Relaxed structures: C2/c Bi2Se3O10(100) on Fm-3m YN(100)

1 cell of Bi2Se3O10(100) on 5 of YN(100), with [001] along [01-3]; the film is strained by +4.2% and −3.8% in the plane and +0.6% along its normal. The learned potential PET-MAD placed the film on the substrate, for up to three pairs of terminations. DFT then relaxed up to 6 Å on each side of the interface, with the rest of the substrate held and the rest of the film rigid, and the same atoms of each slab alone.

The interface (12 Bi, 50 N, 60 O, 18 Se and 50 Y atoms), relaxed in r2SCAN+rVV10:
190
Lattice="3.4554 6.9108 0 -6.9108 3.4554 0 0 0 60.48" pbc="T T F"
Y -1.728 1.726 6.822
Y -5.183 5.181 6.822
Y -1.728 5.181 6.822
Y 1.728 5.181 6.822
Y -1.728 8.636 6.822
N -3.46 3.452 6.859
N -0.005 3.452 6.859
N -3.46 6.907 6.859
N -0.005 6.907 6.859
N 3.451 6.907 6.859
N -1.733 1.727 9.186
Y -6.907 3.456 9.203
Y -3.452 3.456 9.203
Y 0.003 3.456 9.203
N -5.188 5.182 9.186
N -1.733 5.182 9.186
N 1.723 5.182 9.186
Y -3.452 6.911 9.203
Y 0.003 6.911 9.203
N -1.733 8.638 9.186
N 0 0 11.656
Y -1.728 1.728 11.656
N -3.455 3.455 11.656
N 0 3.455 11.656
Y -5.183 5.183 11.656
Y -1.728 5.183 11.656
Y 1.728 5.183 11.656
N -3.455 6.911 11.656
N 0 6.911 11.656
Y -1.728 8.639 11.656
Y 0 0 14.1
N -1.728 1.728 14.1
Y -3.455 3.455 14.1
Y 0 3.455 14.1
N -5.183 5.183 14.1
N -1.728 5.183 14.1
N 1.728 5.183 14.1
Y -3.455 6.911 14.1
Y 0 6.911 14.1
N -1.728 8.639 14.1
N 0 0 16.543
Y -1.728 1.728 16.543
N -3.455 3.455 16.543
N 0 3.455 16.543
Y -5.183 5.183 16.543
Y -1.728 5.183 16.543
Y 1.728 5.183 16.543
N -3.455 6.911 16.543
N 0 6.911 16.543
Y -1.728 8.639 16.543
Y 0 0 18.986
N -1.728 1.728 18.986
Y -3.455 3.455 18.986
Y 0 3.455 18.986
N -5.183 5.183 18.986
N -1.728 5.183 18.986
N 1.728 5.183 18.986
Y -3.455 6.911 18.986
Y 0 6.911 18.986
N -1.728 8.639 18.986
N 0 0 21.43
Y -1.728 1.728 21.43
N -3.455 3.455 21.43
N 0 3.455 21.43
Y -5.183 5.183 21.43
Y -1.728 5.183 21.43
Y 1.728 5.183 21.43
N -3.455 6.911 21.43
N 0 6.911 21.43
Y -1.728 8.639 21.43
Y 0 0 23.873
N -1.728 1.728 23.873
Y -3.455 3.455 23.873
Y 0 3.455 23.873
N -5.183 5.183 23.873
N -1.728 5.183 23.873
N 1.728 5.183 23.873
Y -3.455 6.911 23.873
Y 0 6.911 23.873
N -1.728 8.639 23.873
Y -1.727 1.716 26.305
N -3.443 3.455 26.309
Y -5.166 5.197 26.305
Y -1.715 5.183 26.32
Y 1.724 5.198 26.317
N 0.017 6.895 26.314
N 3.441 6.886 26.314
Y -1.751 8.643 26.308
N 0.027 3.482 26.353
N -3.48 6.924 26.376
N -1.684 1.785 28.609
N -5.137 5.117 28.6
N -1.7 8.633 28.609
Y -3.433 3.439 28.688
Y -6.801 3.519 28.743
N -1.762 5.187 28.657
Y -0.081 7.027 28.742
Y -0.059 3.395 28.751
N 1.673 5.293 28.833
Y -3.431 6.804 28.8
O 1.464 3.603 30.688
Se 1.695 5.343 30.672
O -3.683 9.482 30.835
O 0.519 6.564 30.93
O -2.709 2.398 32.125
O -2.976 6.853 32.237
Se -2.437 4.045 32.398
Se -1.802 8.087 32.351
O 1.633 5.151 32.541
Bi -5.049 6.553 33.09
Bi 1.45 7.327 33.269
O -1.017 4.076 33.368
O -2.484 9.236 33.379
O -0.727 7.313 33.55
O -3.583 4.467 33.618
O 0.599 1.499 34.894
O 0.905 5.775 35.03
O -4.201 7.231 35.015
O -2.041 1.822 35.147
Bi -5.059 3.079 35.304
Bi -1.297 5.368 35.254
O -3.702 9.636 36.007
Se -0.638 1.921 36.085
O -0.334 3.605 36.139
Se 2.064 4.946 36.073
O -3.123 4.493 36.543
O -1.558 7.924 36.583
O -5.346 3.838 37.693
O -0.373 5.892 37.665
Se -3.99 4.751 37.933
Se -0.703 7.486 37.937
O -2.798 1.481 38.178
O -4.326 6.344 38.203
O -3.133 4.317 39.287
O -1.567 7.747 39.328
Se 0.197 3.817 39.747
Se 2.895 6.775 39.721
O -4.297 8.562 39.733
O -0.903 2.522 39.75
Bi -2.968 2.228 40.58
Bi -3.366 6.711 40.594
O -6.058 3.448 40.676
O -0.602 4.983 40.702
O 1.669 7.221 40.926
O 1.299 3.149 40.975
O -3.843 4.746 42.2
O -0.758 7.585 42.251
O -1.943 2.912 42.476
O -3.396 7.899 42.5
Bi -6.09 4.636 42.583
Bi 0.425 5.666 42.598
O -5.162 2.788 43.448
Se -2.743 4.079 43.43
O -1.641 5.371 43.428
Se -1.985 8.028 43.457
O 0.589 3.58 43.893
O 2.479 7.06 43.853
O -5.137 5.004 44.974
O 0.256 6.405 45.003
Se 1.444 3.143 45.246
Se 1.613 7.318 45.242
O -2.178 2.001 45.513
O -4.106 7.504 45.487
O 0.58 3.403 46.637
O 2.47 6.884 46.596
O -2.187 4.276 47.022
Se -4.559 2.939 47.122
Se -1.93 5.957 47.099
O -2.264 8.639 47.182
Bi -1.233 2.474 47.895
Bi -4.398 8.312 47.912
O -0.544 6.09 48.048
O -5.255 4.16 48.116
O -3.449 2.229 48.286
O -3.194 6.371 48.277
O 1.598 7.152 49.409
O 1.195 3.531 49.675
O -1.448 3.743 49.711
O -3.374 8.965 49.812
Bi -4.48 4.943 49.966
Bi -0.523 7.399 49.979
O 0.273 1.217 50.433
Se 2.761 6.746 50.679
Se -0.142 3.848 50.812
O 0.011 5.508 51.039
O -4.569 2.955 51.077
O 0.736 8.244 51.77
Se -3.458 2.73 52.373
O -2.455 4.015 52.355
O -4.265 2.461 53.728

The strained slab of C2/c Bi2Se3O10(100) alone (12 Bi, 60 O and 18 Se atoms), relaxed in r2SCAN+rVV10:
90
Lattice="3.4554 6.9108 0 -6.9108 3.4554 0 0 0 38.4" pbc="T T F"
O 1.287 5.448 7.03
Se 0.884 5.058 8.52
O 0.043 3.675 8.761
O 0.124 6.344 9.332
O 2.248 4.877 9.537
O -2.625 2.332 9.774
Se -2.463 3.995 10.014
Se -1.84 8.018 10.203
O -2.764 6.605 10.497
Bi -4.942 6.447 10.865
Bi 1.451 7.412 10.894
O -3.894 4.327 11.011
O -2.665 9.218 11.074
O -1.266 4.044 11.228
O -0.667 7.68 11.474
O 0.608 1.51 12.543
O 0.952 5.581 12.473
O -4.166 7.143 12.789
O -2.027 1.734 12.85
Bi -5.079 3.041 12.919
Bi -1.284 5.418 12.954
Se 2.029 4.928 13.724
O -3.726 9.604 13.7
Se -0.615 1.919 13.763
O -0.368 3.605 13.836
O -3.095 4.505 14.199
O -1.53 7.936 14.239
O -5.318 3.851 15.349
O -0.345 5.905 15.32
Se -3.962 4.763 15.588
Se -0.675 7.499 15.592
O -2.769 1.494 15.833
O -4.297 6.357 15.859
O -3.104 4.33 16.942
O -1.539 7.759 16.983
O -0.874 2.535 17.406
Se 0.225 3.83 17.403
Se 2.923 6.787 17.377
O -4.269 8.574 17.389
Bi -2.94 2.24 18.235
Bi -3.337 6.723 18.249
O -6.03 3.46 18.331
O -0.574 4.995 18.358
O 1.328 3.162 18.631
O 1.697 7.233 18.581
O -3.815 4.759 19.855
O -0.729 7.598 19.907
O -1.914 2.925 20.132
Bi -6.061 4.649 20.239
O -3.367 7.911 20.155
Bi 0.453 5.678 20.253
O -5.133 2.8 21.103
Se -2.714 4.091 21.085
O -1.612 5.383 21.084
Se -1.956 8.041 21.113
O 0.618 3.593 21.548
O 2.508 7.072 21.508
O -5.108 5.016 22.63
O 0.285 6.418 22.658
Se 1.473 3.155 22.902
Se 1.641 7.33 22.898
O -4.077 7.516 23.143
O -2.15 2.013 23.168
O 0.609 3.415 24.293
O 2.499 6.897 24.252
O -2.159 4.288 24.677
Se -4.531 2.952 24.778
Se -1.901 5.97 24.754
O -2.236 8.651 24.838
Bi -1.204 2.486 25.551
Bi -4.369 8.324 25.568
O -0.515 6.103 25.704
O -5.226 4.173 25.772
O -3.42 2.241 25.941
O -3.166 6.383 25.932
O 1.626 7.165 27.065
O 1.224 3.544 27.33
O -1.419 3.756 27.367
O -3.345 8.977 27.467
Bi -4.451 4.955 27.622
Bi -0.494 7.411 27.635
O 0.301 1.23 28.088
Se 2.789 6.758 28.334
Se -0.114 3.861 28.467
O -4.541 2.968 28.733
O 0.04 5.521 28.694
O -2.691 1.346 29.426
Se -3.43 2.743 30.029
O -2.427 4.028 30.011
O -4.236 2.473 31.384
